Relaxed structures: Pa-3 ZnSe2(100) on Fd-3m Si(100)

2 cells of ZnSe2(100) on 5 of Si(100), with [01-1] along [01-3]; the film is strained by −3.3% and −3.3% in the plane and +3.8% along its normal. The learned potential PET-MAD placed the film on the substrate, for up to three pairs of terminations. DFT then relaxed up to 6 Å on each side of the interface, with the rest of the substrate held and the rest of the film rigid, and the same atoms of each slab alone.

The interface (10 H, 64 Se, 85 Si and 32 Zn atoms), relaxed in r2SCAN+rVV10:
191
Lattice="3.8403 7.6806 0 -7.6806 3.8403 0 0 0 64" pbc="T T F"
H -1.918 1.659 6.994
H -5.758 5.5 6.994
H -1.918 5.5 6.994
H 1.923 5.5 6.994
H -1.918 9.34 6.994
H -5.766 3.691 8.144
H -1.926 3.691 8.144
H -5.766 7.531 8.144
H -1.926 7.531 8.144
H 1.915 7.531 8.144
Si -1.92 2.223 8.368
Si -5.761 6.063 8.368
Si -1.92 6.063 8.368
Si 1.92 6.063 8.368
Si -1.92 9.904 8.368
Si -0.001 1.895 9.659
Si -3.842 5.736 9.659
Si -0.001 5.736 9.659
Si -3.842 9.576 9.659
Si -0.001 9.576 9.659
Si -3.84 3.818 11.016
Si 0 3.818 11.016
Si -3.84 7.658 11.016
Si 0 7.658 11.016
Si -3.84 11.498 11.016
Si -5.761 3.842 12.372
Si -1.921 3.842 12.372
Si 1.92 3.842 12.372
Si -1.921 7.683 12.372
Si 1.92 7.683 12.372
Si -1.92 1.92 13.726
Si -5.76 5.76 13.726
Si -1.92 5.76 13.726
Si 1.92 5.76 13.726
Si -1.92 9.601 13.726
Si -3.84 1.92 15.084
Si 0 1.92 15.084
Si -3.84 5.76 15.084
Si 0 5.76 15.084
Si -3.84 9.601 15.084
Si 0 0 16.442
Si -3.84 3.84 16.442
Si 0 3.84 16.442
Si -3.84 7.681 16.442
Si 0 7.681 16.442
Si -5.76 3.84 17.799
Si -1.92 3.84 17.799
Si 1.92 3.84 17.799
Si -1.92 7.681 17.799
Si 1.92 7.681 17.799
Si -1.92 1.92 19.157
Si -5.76 5.76 19.157
Si -1.92 5.76 19.157
Si 1.92 5.76 19.157
Si -1.92 9.601 19.157
Si -3.84 1.92 20.515
Si 0 1.92 20.515
Si -3.84 5.76 20.515
Si 0 5.76 20.515
Si -3.84 9.601 20.515
Si 0 0 21.873
Si -3.84 3.84 21.873
Si 0 3.84 21.873
Si -3.84 7.681 21.873
Si 0 7.681 21.873
Si -5.76 3.84 23.23
Si -1.92 3.84 23.23
Si 1.92 3.84 23.23
Si -1.92 7.681 23.23
Si 1.92 7.681 23.23
Si -1.92 1.92 24.588
Si -5.76 5.76 24.588
Si -1.92 5.76 24.588
Si 1.92 5.76 24.588
Si -1.92 9.601 24.588
Si -3.824 5.712 25.921
Si -3.831 9.666 25.928
Si -0.018 1.974 25.968
Si -0.006 5.74 25.97
Si -0.008 9.558 25.957
Si -3.788 7.689 27.163
Si -0.023 0.063 27.329
Si -3.8 3.789 27.308
Si -0.04 3.864 27.406
Si -0.033 7.636 27.353
Si -5.646 7.641 28.523
Si -5.741 3.927 28.629
Si -2.001 7.627 28.688
Si 1.886 7.737 28.703
Si -1.97 3.842 28.838
Si 2.097 5.712 29.858
Si -5.222 5.82 29.939
Si -1.972 9.637 29.875
Si -2.795 5.778 29.993
Si -2.011 1.884 30.202
Se 0.457 5.062 31.247
Se -3.778 9.74 31.309
Se -0.214 9.677 31.332
Zn -6.215 6.699 31.954
Se -2.274 5.548 32.322
Zn -1.247 1.394 32.443
Se -4.362 5.907 33.495
Zn -0.687 7.072 33.697
Se 1.709 7.266 33.776
Se -0.032 2.866 33.856
Zn -4.01 8.183 34.112
Se -1.871 9.096 34.105
Se -3.369 3.211 35.883
Se -1.052 5.716 35.902
Se -6.766 3.8 35.989
Se 2.389 4.988 36.075
Zn 2.238 7.764 36.118
Zn 0.353 3.492 36.258
Zn -1.541 9.376 36.566
Zn -3.509 5.468 36.881
Se -1.675 2.338 37.271
Se -0.087 7.369 37.289
Se -6.008 5.479 37.42
Se -3.575 7.956 37.438
Se -4.948 2.562 39.239
Se 0.812 4.482 39.239
Se -2.602 5.146 39.242
Se 3.159 7.067 39.242
Zn -2.485 2.679 39.949
Zn -4.405 8.439 39.949
Zn -6.327 4.6 39.95
Zn -0.567 6.52 39.95
Se -0.021 2.797 40.657
Se -4.292 5.973 40.658
Se 1.469 7.893 40.658
Se -1.941 8.558 40.657
Se -3.331 3.093 42.499
Se -6.739 3.752 42.5
Se 2.43 5.013 42.499
Se -0.978 5.672 42.5
Zn 0.397 3.634 43.21
Zn -3.44 5.56 43.212
Zn 2.32 7.48 43.212
Zn -1.523 9.395 43.21
Se -1.642 2.265 43.916
Se -5.905 5.438 43.917
Se -0.145 7.358 43.917
Se -3.562 8.025 43.916
Se -4.948 2.562 45.759
Se 0.812 4.482 45.759
Se -2.602 5.146 45.763
Se 3.159 7.067 45.763
Zn -2.485 2.679 46.47
Zn -6.327 4.6 46.471
Zn -0.567 6.52 46.471
Zn -4.405 8.439 46.47
Se -0.021 2.797 47.178
Se -4.292 5.973 47.178
Se 1.469 7.893 47.178
Se -1.941 8.558 47.178
Se -3.331 3.093 49.02
Se -6.739 3.752 49.02
Se 2.43 5.013 49.02
Se -0.978 5.672 49.02
Zn 0.397 3.634 49.73
Zn -3.44 5.56 49.732
Zn 2.32 7.48 49.732
Zn -1.523 9.395 49.73
Se -1.642 2.265 50.436
Se -5.905 5.438 50.438
Se -0.145 7.358 50.438
Se -3.562 8.025 50.436
Se -4.935 2.568 52.257
Se 0.826 4.488 52.257
Se -2.593 5.136 52.258
Se 3.168 7.056 52.258
Zn -2.542 2.753 53.124
Zn -6.329 4.503 53.124
Zn -0.568 6.423 53.124
Zn -4.462 8.514 53.124
Se -0.022 2.769 53.613
Se -4.304 6.001 53.613
Se 1.456 7.921 53.613
Se -1.942 8.529 53.613
Se -3.301 3.131 55.63
Se -6.706 3.746 55.633
Se 2.46 5.051 55.63
Se -0.945 5.666 55.633
Zn 0.471 3.455 55.978
Zn -3.499 5.75 55.976
Zn 2.262 7.67 55.976
Zn -1.45 9.216 55.978
Se -1.546 2.307 56.989
Se -5.799 5.455 56.993
Se -0.038 7.376 56.993
Se -3.466 8.068 56.989

The strained slab of Pa-3 ZnSe2(100) alone (64 Se and 32 Zn atoms), relaxed in r2SCAN+rVV10:
96
Lattice="3.8403 7.6806 0 -7.6806 3.8403 0 0 0 38.4" pbc="T T F"
Se -4.8 2.557 6.999
Se 0.96 4.478 6.999
Se -2.484 5.204 6.999
Se 3.278 7.123 6.999
Zn -2.519 2.899 8.046
Zn -6.212 4.379 8.046
Zn -0.453 6.299 8.045
Zn -4.439 8.659 8.047
Se 0.032 2.776 8.368
Se -4.245 6.007 8.37
Se 1.515 7.927 8.368
Se -1.888 8.537 8.369
Se -3.322 3.124 10.402
Se -6.719 3.718 10.401
Se 2.438 5.044 10.402
Se -0.959 5.638 10.401
Zn 0.425 3.521 10.858
Zn -3.483 5.648 10.863
Zn 2.277 7.57 10.858
Zn -1.495 9.281 10.861
Se -1.592 2.255 11.747
Se -5.857 5.451 11.746
Se -0.096 7.371 11.746
Se -3.512 8.016 11.748
Se -4.915 2.559 13.603
Se 0.845 4.48 13.603
Se -2.569 5.144 13.607
Se 3.192 7.064 13.607
Zn -2.452 2.676 14.313
Zn -6.294 4.597 14.314
Zn -0.534 6.517 14.314
Zn -4.372 8.437 14.313
Se 0.012 2.795 15.021
Se -4.259 5.97 15.022
Se 1.502 7.89 15.022
Se -1.908 8.555 15.021
Se -3.297 3.09 16.863
Se -6.706 3.749 16.864
Se 2.463 5.011 16.863
Se -0.945 5.669 16.864
Zn 0.43 3.631 17.574
Zn -3.407 5.557 17.576
Zn 2.353 7.478 17.576
Zn -1.49 9.392 17.574
Se -1.609 2.262 18.28
Se -5.872 5.435 18.281
Se -0.112 7.355 18.281
Se -3.529 8.023 18.28
Se -4.915 2.559 20.123
Se 0.845 4.48 20.123
Se -2.569 5.144 20.127
Se 3.192 7.064 20.127
Zn -2.452 2.676 20.834
Zn -6.294 4.597 20.835
Zn -0.534 6.517 20.835
Zn -4.372 8.437 20.834
Se 0.012 2.795 21.542
Se -4.259 5.97 21.543
Se 1.502 7.89 21.543
Se -1.908 8.555 21.542
Se -3.297 3.09 23.384
Se -6.706 3.749 23.384
Se 2.463 5.011 23.384
Se -0.945 5.669 23.384
Zn 0.43 3.631 24.094
Zn -3.407 5.557 24.096
Zn 2.353 7.478 24.096
Zn -1.49 9.392 24.094
Se -1.609 2.262 24.8
Se -5.872 5.435 24.802
Se -0.112 7.355 24.802
Se -3.529 8.023 24.8
Se -4.902 2.565 26.622
Se 0.859 4.485 26.622
Se -2.56 5.133 26.622
Se 3.201 7.054 26.622
Zn -2.509 2.751 27.488
Zn -6.296 4.5 27.489
Zn -0.535 6.42 27.489
Zn -4.429 8.511 27.488
Se 0.011 2.766 27.978
Se -4.271 5.998 27.977
Se 1.489 7.918 27.977
Se -1.909 8.527 27.978
Se -3.268 3.129 29.994
Se -6.673 3.744 29.997
Se 2.493 5.049 29.994
Se -0.912 5.664 29.997
Zn 0.504 3.453 30.342
Zn -3.466 5.747 30.34
Zn 2.295 7.667 30.34
Zn -1.417 9.213 30.342
Se -1.513 2.304 31.353
Se -5.766 5.453 31.358
Se -0.005 7.373 31.358
Se -3.433 8.065 31.353
